Relaxed structures from a DFT study of a vacancy of O in La2O3 (P-3m1)

They can include metastable forms and reference structures, such as a clean host or a free molecule. Learned potentials proposed many of the starting structures, and made any amorphous part.

A periodic cell (La48O71, charge +2), relaxed in HSE06:
119
Lattice="0 13.5758 0 11.757 -6.7879 0 0 -6.7879 -12.2783" pbc="T T T"
O 11.743 -11.273 -11.374
O 5.918 -7.925 -11.374
O 9.796 -7.923 -11.405
O 3.933 -4.485 -11.374
O 7.818 -4.545 -11.384
O 11.732 -4.549 -11.373
O 1.96 -1.097 -11.377
O 5.88 -1.135 -11.405
O 9.759 -1.137 -11.374
O 3.944 2.239 -11.373
O 7.858 2.243 -11.384
La 7.861 -9.067 -10.736
La 11.753 -9.022 -10.741
La 5.863 -5.666 -10.735
La 9.778 -5.675 -10.74
La 7.816 -2.279 -10.736
La 3.924 -2.234 -10.741
La 5.899 1.113 -10.74
La 9.813 1.121 -10.735
La 1.96 1.161 -10.739
La 1.959 -5.521 -10.624
La 11.641 -2.323 -10.62
La 4.036 4.465 -10.62
O 3.729 -6.892 -9.409
O 1.96 3.644 -9.421
O 0.19 6.684 -9.408
O 1.959 -3.446 -9.273
O 9.837 -3.366 -9.266
O 5.839 3.421 -9.266
O 9.79 -10.184 -9.182
O 7.838 -6.808 -9.175
O 11.73 -6.776 -9.184
O 5.886 -3.396 -9.182
O 3.947 0.012 -9.184
O 7.839 -0.02 -9.176
La 9.786 -7.907 -7.702
La 3.909 -4.489 -7.674
La 7.773 -4.545 -7.675
La 11.688 -4.544 -7.672
La 9.752 -1.162 -7.657
La 1.96 -1.074 -7.705
La 5.891 -1.12 -7.702
La 3.988 2.244 -7.672
La 7.904 2.243 -7.675
La 1.96 5.642 -7.702
La 5.924 5.625 -7.657
La 0.01 9.087 -7.674
O 5.822 -5.693 -7.058
O 0.02 -2.252 -7.063
O 3.899 -2.252 -7.063
O 9.854 1.095 -7.058
O 1.96 1.201 -7.103
O 1.96 7.915 -7.055
O 9.752 -5.632 -7.027
O 7.84 -2.285 -7.016
O 11.735 -2.271 -7.048
O 5.925 1.155 -7.027
O 3.941 4.517 -7.048
O 7.837 4.502 -7.016
O 9.796 -7.908 -5.27
O 3.908 -4.514 -5.27
O 11.729 -4.534 -5.269
O 1.96 -1.087 -5.255
O 5.88 -1.12 -5.27
O 3.947 2.253 -5.269
O 0.011 9.062 -5.27
O 7.77 -4.53 -5.218
O 9.783 -1.142 -5.229
O 7.907 2.258 -5.218
O 1.96 5.621 -5.211
O 5.893 5.646 -5.229
La 11.742 -9.043 -4.636
La 5.829 -5.677 -4.567
La 9.755 -5.648 -4.571
La 3.935 -2.255 -4.636
La 7.817 -2.257 -4.565
La 11.74 -2.278 -4.585
La 5.922 1.14 -4.571
La 9.847 1.112 -4.567
La 1.96 1.187 -4.639
La 3.937 4.51 -4.586
La 7.859 4.53 -4.565
La 1.96 7.895 -4.59
O 9.792 -3.421 -3.077
O 7.812 -0.01 -3.063
O 5.884 3.367 -3.077
O 0.007 6.814 -3.096
O 3.913 6.814 -3.096
O 7.864 6.778 -3.063
O 1.96 10.23 -3.058
O 5.749 -3.318 -3.016
O 0.021 -0.008 -3.047
O 3.898 -0.008 -3.047
O 1.96 3.249 -3.038
O 9.927 3.47 -3.016
La 1.96 -1.122 -1.838
La 9.79 -1.135 -1.557
La 5.886 5.653 -1.557
La 7.857 -4.542 -1.542
La 5.838 -1.146 -1.515
La 0.031 2.235 -1.519
La 3.888 2.235 -1.519
La 7.819 2.246 -1.542
La 9.839 5.642 -1.516
La 1.96 5.687 -1.549
La 0.006 9.106 -1.518
La 3.913 9.107 -1.518
O 9.816 -5.665 -0.877
O 7.829 -2.277 -0.905
O 5.86 1.123 -0.877
O 9.8 1.14 -0.911
O 0.015 4.528 -0.915
O 3.904 4.528 -0.915
O 7.847 4.511 -0.905
O 1.96 7.944 -0.886
O 5.876 7.927 -0.911
O 3.756 -2.165 -0.714
O 1.959 0.956 -0.719
O 0.163 11.411 -0.714

A periodic cell (La48O71), relaxed in HSE06:
119
Lattice="0 13.5758 0 11.757 -6.7879 0 0 -6.7879 -12.2783" pbc="T T T"
O 5.873 -7.914 -11.381
O 9.798 -7.928 -11.394
O 0 -4.544 -11.4
O 3.946 -4.508 -11.398
O 7.847 -4.522 -11.384
O 1.959 -1.14 -11.392
O 5.884 -1.126 -11.381
O 9.814 -1.124 -11.397
O 0 2.227 -11.411
O 3.91 2.265 -11.383
O 7.81 2.28 -11.398
O 1.941 5.664 -11.397
La 2 -5.634 -10.771
La 9.756 1.154 -10.771
La -0.001 4.473 -10.775
La 7.831 -9.042 -10.729
La 5.889 -5.651 -10.725
La 9.797 -5.669 -10.73
La -0.001 -2.276 -10.73
La 3.926 -2.254 -10.728
La 7.848 -2.257 -10.725
La 1.959 1.118 -10.73
La 5.867 1.137 -10.725
La 3.908 4.531 -10.725
O 9.795 -10.163 -9.21
O 3.931 -6.789 -9.208
O 7.845 -6.788 -9.209
O 1.961 -3.376 -9.208
O 5.879 -3.395 -9.208
O 9.795 -3.413 -9.21
O -0.001 -0.001 -9.211
O 3.912 -0.001 -9.208
O 7.825 -0.001 -9.208
O 1.96 3.374 -9.209
O 5.878 3.393 -9.208
La 9.796 -7.907 -7.687
La 3.909 -4.532 -7.692
La 7.831 -4.535 -7.689
La 1.961 -1.12 -7.687
La 5.867 -1.139 -7.692
La 0 2.277 -7.688
La 3.926 2.253 -7.689
La 7.847 2.256 -7.692
La 5.889 5.649 -7.692
La 9.756 -1.154 -7.646
La 2 5.633 -7.646
La 0 9.102 -7.642
O 5.873 -5.664 -7.036
O 9.798 -5.649 -7.025
O 3.91 -2.267 -7.033
O 7.81 -2.282 -7.019
O -0.001 -2.226 -7.007
O 1.958 1.139 -7.026
O 5.883 1.124 -7.036
O 9.815 1.124 -7.021
O -0.001 4.544 -7.018
O 3.946 4.506 -7.019
O 7.847 4.521 -7.033
O 1.942 7.911 -7.021
O 3.916 -4.53 -5.256
O 7.84 2.258 -5.256
O 9.793 -7.911 -5.234
O 7.832 -4.533 -5.239
O 1.963 -1.123 -5.235
O 5.871 -1.135 -5.249
O 9.779 -1.139 -5.222
O 0 2.27 -5.241
O 3.924 2.255 -5.239
O 1.977 5.648 -5.222
O 5.885 5.652 -5.25
O 0 9.073 -5.211
La 5.87 -5.667 -4.591
La 9.795 -5.648 -4.585
La 3.915 -2.268 -4.589
La 7.819 -2.272 -4.574
La 0 -2.239 -4.568
La 1.962 1.14 -4.585
La 5.885 1.121 -4.591
La 9.793 1.132 -4.582
La -0.001 4.53 -4.58
La 3.937 4.516 -4.573
La 7.842 4.52 -4.589
La 1.964 7.919 -4.582
O 5.875 -3.395 -3.069
O 9.792 -3.394 -3.07
O 0 0.001 -3.067
O 3.934 -0.007 -3.062
O 7.822 0.005 -3.076
O 1.964 3.394 -3.069
O 5.88 3.393 -3.069
O 9.77 3.393 -3.07
O 0 6.787 -3.074
O 3.934 6.794 -3.077
O 7.821 6.781 -3.062
O 1.987 10.181 -3.07
La 7.818 -4.518 -1.565
La 1.964 -1.132 -1.557
La 9.794 -1.14 -1.554
La 0 2.258 -1.559
La 3.938 2.27 -1.565
La 7.841 2.266 -1.55
La 1.962 5.647 -1.554
La 9.792 5.656 -1.557
La 0 9.026 -1.571
La 5.871 -1.122 -1.548
La 5.886 5.665 -1.548
La 3.915 9.055 -1.55
O 9.779 -5.649 -0.917
O 3.916 -2.259 -0.883
O 7.832 -2.256 -0.9
O 1.977 1.139 -0.917
O 5.885 1.134 -0.889
O 9.794 1.122 -0.905
O 0 4.518 -0.899
O 3.924 4.532 -0.9
O 7.841 4.529 -0.884
O 1.963 7.91 -0.904
O 5.87 7.922 -0.889
O 0 11.291 -0.929

A periodic cell (La48O71, charge +2), relaxed in DD-r2SCAN (22.5% exact exchange):
119
Lattice="0 13.59 0 11.7693 -6.795 0 0 -6.795 -12.2225" pbc="T T T"
O 9.806 -7.929 -11.351
O 5.886 -1.134 -11.351
O 11.759 -11.287 -11.316
O 5.919 -7.934 -11.318
O 3.933 -4.492 -11.316
O 7.826 -4.547 -11.329
O 11.744 -4.548 -11.314
O 1.961 -1.098 -11.322
O 9.773 -1.139 -11.318
O 3.948 2.247 -11.314
O 7.866 2.248 -11.329
La 7.869 -9.074 -10.683
La 11.765 -9.029 -10.686
La 5.872 -5.67 -10.677
La 9.786 -5.68 -10.685
La 7.823 -2.279 -10.683
La 3.927 -2.234 -10.686
La 5.906 1.115 -10.685
La 9.82 1.125 -10.677
La 1.961 1.16 -10.679
La 1.961 -5.528 -10.574
La 11.654 -2.323 -10.571
La 4.038 4.472 -10.571
O 1.961 3.634 -9.362
O 3.744 -6.893 -9.35
O 0.178 6.697 -9.35
O 1.961 -3.439 -9.227
O 9.84 -3.371 -9.218
O 5.852 3.424 -9.218
O 9.8 -10.191 -9.146
O 7.846 -6.811 -9.142
O 11.746 -6.785 -9.15
O 5.892 -3.396 -9.146
O 3.946 0.01 -9.15
O 7.846 -0.016 -9.142
La 9.795 -7.916 -7.674
La 3.916 -4.498 -7.651
La 1.961 -1.083 -7.679
La 5.897 -1.121 -7.674
La 1.961 5.651 -7.658
La 0.007 9.092 -7.651
La 7.79 -4.544 -7.648
La 11.707 -4.545 -7.648
La 9.767 -1.158 -7.629
La 3.985 2.25 -7.648
La 7.902 2.251 -7.648
La 5.925 5.637 -7.629
O 1.961 1.196 -7.078
O 5.835 -5.694 -7.031
O 9.768 -5.639 -7.003
O 0.018 -2.255 -7.037
O 3.905 -2.255 -7.037
O 7.85 -2.283 -6.99
O 11.747 -2.271 -7.016
O 9.857 1.101 -7.031
O 5.924 1.156 -7.003
O 3.945 4.524 -7.016
O 7.842 4.512 -6.99
O 1.961 7.928 -7.026
O 9.805 -7.917 -5.246
O 3.916 -4.519 -5.246
O 7.786 -4.531 -5.192
O 11.745 -4.536 -5.245
O 1.961 -1.093 -5.22
O 5.887 -1.122 -5.246
O 9.795 -1.139 -5.197
O 3.947 2.259 -5.245
O 7.906 2.264 -5.192
O 1.961 5.632 -5.178
O 5.897 5.656 -5.197
O 0.007 9.071 -5.246
La 11.75 -9.055 -4.615
La 3.942 -2.26 -4.615
La 11.752 -2.28 -4.555
La 1.961 1.188 -4.618
La 3.94 4.515 -4.555
La 1.961 7.913 -4.562
La 5.841 -5.676 -4.542
La 9.772 -5.654 -4.547
La 7.826 -2.258 -4.539
La 5.92 1.141 -4.548
La 9.851 1.119 -4.542
La 7.866 4.537 -4.539
O 9.812 -3.425 -3.059
O 5.88 3.37 -3.06
O 0.007 6.829 -3.07
O 3.916 6.829 -3.07
O 1.961 10.224 -3.051
O 5.766 -3.327 -3.01
O 0.011 -0.001 -3.04
O 3.912 -0.001 -3.04
O 7.817 -0.008 -3.047
O 1.961 3.263 -3.026
O 9.926 3.468 -3.01
O 7.875 6.787 -3.047
La 1.961 -1.123 -1.843
La 9.802 -1.134 -1.557
La 5.89 5.661 -1.557
La 7.864 -4.544 -1.543
La 5.846 -1.143 -1.515
La 0.027 2.239 -1.518
La 3.895 2.239 -1.518
La 7.829 2.251 -1.543
La 1.961 5.693 -1.548
La 9.846 5.652 -1.515
La 0.008 9.11 -1.517
La 3.915 9.11 -1.517
O 9.825 -5.669 -0.874
O 7.837 -2.276 -0.908
O 5.867 1.126 -0.874
O 9.81 1.143 -0.91
O 0.014 4.532 -0.914
O 3.909 4.532 -0.914
O 7.855 4.519 -0.908
O 5.882 7.938 -0.91
O 1.961 7.953 -0.88
O 3.755 -2.164 -0.718
O 1.961 0.951 -0.72
O 0.167 11.426 -0.718

A periodic cell (La48O71), relaxed in DD-r2SCAN (22.5% exact exchange):
119
Lattice="0 13.59 0 11.7693 -6.795 0 0 -6.795 -12.2225" pbc="T T T"
O 0 2.23 -11.355
O 5.879 -7.921 -11.324
O 9.808 -7.935 -11.336
O 0 -4.548 -11.346
O 3.95 -4.512 -11.342
O 7.855 -4.526 -11.327
O 1.961 -1.141 -11.336
O 5.89 -1.126 -11.324
O 9.824 -1.125 -11.343
O 3.914 2.269 -11.327
O 7.819 2.283 -11.342
O 1.945 5.67 -11.343
La 7.839 -9.051 -10.674
La 5.896 -5.655 -10.67
La 9.807 -5.675 -10.676
La 2.002 -5.639 -10.716
La 0 -2.279 -10.677
La 3.93 -2.256 -10.674
La 7.857 -2.258 -10.671
La 1.962 1.12 -10.676
La 5.873 1.14 -10.67
La 9.767 1.156 -10.716
La 0 4.479 -10.72
La 3.912 4.537 -10.671
O 9.807 -10.177 -9.167
O 3.932 -6.795 -9.167
O 7.853 -6.795 -9.167
O 1.962 -3.382 -9.167
O 5.885 -3.397 -9.167
O 9.807 -3.412 -9.167
O 0 0 -9.167
O 3.916 0 -9.167
O 7.837 0 -9.167
O 1.962 3.383 -9.166
O 5.884 3.398 -9.167
La 9.807 -7.915 -7.657
La 3.912 -4.536 -7.662
La 7.839 -4.539 -7.659
La 1.962 -1.12 -7.657
La 5.873 -1.139 -7.663
La 0 2.279 -7.657
La 3.93 2.256 -7.659
La 7.857 2.259 -7.662
La 5.896 5.656 -7.663
La 9.767 -1.155 -7.618
La 2.002 5.64 -7.618
La 0 9.111 -7.614
O 5.879 -5.668 -7.009
O 9.808 -5.654 -6.997
O 3.914 -2.268 -7.006
O 7.819 -2.283 -6.992
O 0 -2.229 -6.979
O 1.961 1.141 -6.997
O 5.89 1.127 -7.009
O 9.824 1.126 -6.991
O 0 4.548 -6.987
O 3.95 4.512 -6.992
O 7.855 4.527 -7.006
O 1.945 7.92 -6.99
O 9.804 -7.919 -5.207
O 3.921 -4.533 -5.227
O 7.84 -4.537 -5.211
O 1.965 -1.124 -5.207
O 5.877 -1.135 -5.222
O 9.789 -1.14 -5.193
O 0 2.272 -5.211
O 3.929 2.258 -5.211
O 7.848 2.261 -5.227
O 1.98 5.655 -5.193
O 5.892 5.66 -5.222
O 0 9.082 -5.181
La 5.877 -5.672 -4.565
La 9.805 -5.654 -4.558
La 3.919 -2.269 -4.562
La 1.964 1.141 -4.558
La 5.892 1.123 -4.565
La 9.803 1.133 -4.555
La 0 4.535 -4.553
La 7.85 4.526 -4.562
La 1.966 7.928 -4.555
La 7.828 -2.273 -4.547
La 0 -2.242 -4.54
La 3.941 4.522 -4.547
O 5.88 -3.397 -3.055
O 9.802 -3.397 -3.056
O 0 0.003 -3.052
O 7.831 0.006 -3.061
O 1.967 3.398 -3.055
O 5.889 3.398 -3.055
O 9.782 3.398 -3.056
O 0 6.793 -3.059
O 3.938 6.8 -3.061
O 1.987 10.193 -3.055
O 3.938 -0.005 -3.05
O 7.831 6.79 -3.05
La 7.828 -4.522 -1.563
La 1.966 -1.132 -1.556
La 9.805 -1.141 -1.553
La 0 2.261 -1.558
La 3.941 2.273 -1.564
La 1.964 5.654 -1.553
La 9.803 5.663 -1.556
La 0 9.037 -1.571
La 5.877 -1.123 -1.546
La 7.85 2.269 -1.549
La 5.892 5.672 -1.546
La 3.919 9.064 -1.549
O 9.789 -5.654 -0.918
O 3.921 -2.261 -0.884
O 7.84 -2.258 -0.9
O 1.98 1.141 -0.918
O 5.892 1.136 -0.889
O 9.804 1.124 -0.904
O 0 4.524 -0.9
O 3.929 4.537 -0.9
O 7.849 4.534 -0.884
O 1.965 7.919 -0.904
O 5.877 7.931 -0.889
O 0 11.304 -0.93

A periodic cell (La48O71, charge +2), relaxed in r2SCAN:
119
Lattice="0 13.632 0 11.8057 -6.816 0 0 -6.816 -12.2535" pbc="T T T"
O 9.836 -7.953 -11.38
O 7.85 -4.561 -11.358
O 1.967 -1.101 -11.351
O 5.904 -1.137 -11.38
O 7.89 2.255 -11.358
O 11.796 -11.322 -11.345
O 5.937 -7.959 -11.348
O 11.781 -4.562 -11.344
O 3.944 -4.506 -11.345
O 9.804 -1.143 -11.348
O 3.96 2.255 -11.344
La 7.893 -9.103 -10.708
La 11.801 -9.058 -10.711
La 5.889 -5.689 -10.702
La 9.817 -5.697 -10.711
La 7.848 -2.287 -10.708
La 3.939 -2.242 -10.711
La 5.924 1.119 -10.711
La 9.852 1.127 -10.702
La 1.967 1.165 -10.705
La 1.967 -5.549 -10.601
La 11.693 -2.328 -10.598
La 4.048 4.488 -10.598
O 3.758 -6.913 -9.372
O 1.967 3.644 -9.385
O 0.177 6.719 -9.372
O 1.967 -3.45 -9.251
O 9.83 -10.223 -9.169
O 7.87 -6.833 -9.165
O 11.782 -6.806 -9.172
O 5.911 -3.407 -9.169
O 9.87 -3.382 -9.243
O 3.959 0.01 -9.172
O 7.871 -0.017 -9.165
O 5.871 3.434 -9.243
La 9.825 -7.94 -7.696
La 7.813 -4.558 -7.669
La 11.742 -4.559 -7.669
La 3.927 -4.512 -7.672
La 9.797 -1.162 -7.65
La 1.967 -1.085 -7.701
La 5.915 -1.124 -7.696
La 3.998 2.257 -7.669
La 7.927 2.258 -7.669
La 1.967 5.668 -7.678
La 5.944 5.654 -7.65
La 0.008 9.12 -7.672
O 0.019 -2.262 -7.056
O 3.916 -2.262 -7.056
O 1.967 1.201 -7.095
O 5.852 -5.712 -7.048
O 9.797 -5.656 -7.022
O 7.874 -2.29 -7.007
O 11.784 -2.278 -7.032
O 9.889 1.104 -7.048
O 5.943 1.16 -7.022
O 3.957 4.538 -7.032
O 7.867 4.526 -7.008
O 1.967 7.951 -7.043
O 9.836 -7.941 -5.259
O 11.781 -4.55 -5.258
O 3.927 -4.532 -5.259
O 5.905 -1.125 -5.259
O 3.96 2.266 -5.258
O 0.007 9.1 -5.259
O 7.808 -4.545 -5.206
O 1.967 -1.095 -5.234
O 9.825 -1.143 -5.21
O 7.932 2.271 -5.206
O 1.967 5.648 -5.19
O 5.916 5.673 -5.21
La 11.787 -9.083 -4.625
La 5.859 -5.694 -4.551
La 9.801 -5.672 -4.557
La 3.954 -2.267 -4.625
La 11.788 -2.287 -4.564
La 5.939 1.144 -4.557
La 9.882 1.122 -4.551
La 1.967 1.192 -4.628
La 3.952 4.529 -4.564
La 1.967 7.937 -4.57
La 7.851 -2.265 -4.549
La 7.89 4.551 -4.549
O 9.841 -3.436 -3.068
O 7.84 -0.007 -3.055
O 5.899 3.38 -3.069
O 7.9 6.809 -3.055
O 0.007 6.85 -3.079
O 3.928 6.851 -3.079
O 1.967 10.254 -3.058
O 5.782 -3.337 -3.017
O 0.009 0 -3.047
O 3.926 0 -3.047
O 1.967 3.271 -3.033
O 9.958 3.479 -3.017
La 1.967 -1.126 -1.848
La 9.832 -1.137 -1.562
La 1.967 5.71 -1.554
La 5.909 5.679 -1.562
La 7.888 -4.558 -1.548
La 5.863 -1.146 -1.522
La 0.028 2.245 -1.524
La 3.907 2.245 -1.524
La 7.853 2.258 -1.548
La 9.877 5.67 -1.522
La 0.008 9.14 -1.523
La 3.927 9.14 -1.523
O 9.856 -5.687 -0.876
O 7.861 -2.283 -0.91
O 5.885 1.129 -0.876
O 9.841 1.146 -0.913
O 0.014 4.546 -0.917
O 3.921 4.546 -0.917
O 7.88 4.533 -0.91
O 1.967 7.977 -0.882
O 5.9 7.962 -0.913
O 3.767 -2.17 -0.721
O 1.967 0.953 -0.723
O 0.168 11.462 -0.721

A periodic cell (La48O71), relaxed in r2SCAN:
119
Lattice="0 13.632 0 11.8057 -6.816 0 0 -6.816 -12.2535" pbc="T T T"
O 9.838 -7.96 -11.366
O 5.898 -7.946 -11.354
O 0 -4.563 -11.365
O 3.963 -4.526 -11.371
O 7.88 -4.541 -11.357
O 1.967 -1.144 -11.366
O 5.908 -1.13 -11.355
O 9.857 -1.127 -11.363
O 0 2.237 -11.383
O 3.926 2.275 -11.357
O 7.843 2.29 -11.371
O 1.949 5.689 -11.363
La 7.863 -9.079 -10.7
La 2.011 -5.655 -10.737
La 5.914 -5.674 -10.696
La 9.837 -5.692 -10.702
La 0 -2.284 -10.702
La 3.942 -2.263 -10.7
La 7.88 -2.266 -10.697
La 1.968 1.123 -10.702
La 5.891 1.142 -10.696
La 9.794 1.161 -10.737
La 0 4.49 -10.741
La 3.925 4.55 -10.697
O 9.835 -10.205 -9.19
O 3.949 -6.816 -9.19
O 7.877 -6.816 -9.19
O 1.97 -3.389 -9.19
O 5.903 -3.408 -9.19
O 9.835 -3.427 -9.19
O 0 0 -9.19
O 3.929 0 -9.19
O 7.857 0 -9.19
O 1.97 3.39 -9.19
O 5.903 3.408 -9.19
La 9.837 -7.939 -7.678
La 7.863 -4.553 -7.68
La 3.926 -4.549 -7.683
La 1.968 -1.123 -7.678
La 5.891 -1.142 -7.684
La 0 2.285 -7.678
La 3.942 2.263 -7.68
La 7.88 2.267 -7.683
La 5.914 5.674 -7.684
La 9.794 -1.161 -7.643
La 2.011 5.655 -7.644
La 0 9.143 -7.639
O 5.898 -5.685 -7.025
O 9.838 -5.672 -7.014
O 3.926 -2.275 -7.023
O 7.843 -2.29 -7.009
O 0 -2.237 -6.997
O 1.967 1.144 -7.014
O 5.908 1.13 -7.025
O 9.857 1.128 -7.017
O 3.963 4.526 -7.009
O 7.88 4.541 -7.023
O 0 4.564 -7.015
O 1.949 7.943 -7.017
O 9.835 -7.943 -5.219
O 7.865 -4.55 -5.223
O 3.93 -4.548 -5.242
O 1.97 -1.127 -5.219
O 5.895 -1.138 -5.234
O 9.819 -1.145 -5.211
O 0 2.28 -5.227
O 3.941 2.266 -5.223
O 7.875 2.268 -5.242
O 1.986 5.671 -5.211
O 5.91 5.678 -5.234
O 0 9.11 -5.199
La 5.895 -5.688 -4.574
La 9.835 -5.671 -4.567
La 3.931 -2.276 -4.571
La 7.852 -2.279 -4.557
La 1.97 1.145 -4.567
La 5.911 1.128 -4.574
La 9.835 1.135 -4.569
La 0 4.549 -4.566
La 3.954 4.537 -4.557
La 7.875 4.54 -4.571
La 1.971 7.951 -4.569
La 0 -2.25 -4.55
O 5.896 -3.408 -3.063
O 9.834 -3.408 -3.063
O 0 0.004 -3.056
O 3.949 -0.005 -3.056
O 7.857 0.006 -3.071
O 1.971 3.408 -3.063
O 5.91 3.408 -3.063
O 9.814 3.408 -3.064
O 0 6.813 -3.071
O 3.949 6.822 -3.071
O 7.857 6.811 -3.056
O 1.991 10.224 -3.063
La 7.852 -4.536 -1.569
La 1.971 -1.134 -1.558
La 5.895 -1.127 -1.552
La 9.835 -1.144 -1.56
La 0 2.268 -1.56
La 3.954 2.28 -1.569
La 7.875 2.276 -1.555
La 1.97 5.671 -1.56
La 5.911 5.689 -1.552
La 9.835 5.682 -1.558
La 0 9.066 -1.577
La 3.931 9.092 -1.555
O 9.819 -5.671 -0.916
O 3.93 -2.267 -0.885
O 7.865 -2.265 -0.903
O 1.986 1.145 -0.916
O 5.91 1.139 -0.892
O 9.835 1.127 -0.907
O 0 4.537 -0.9
O 7.875 4.549 -0.885
O 3.941 4.551 -0.903
O 1.97 7.943 -0.907
O 5.895 7.955 -0.892
O 0 11.339 -0.928
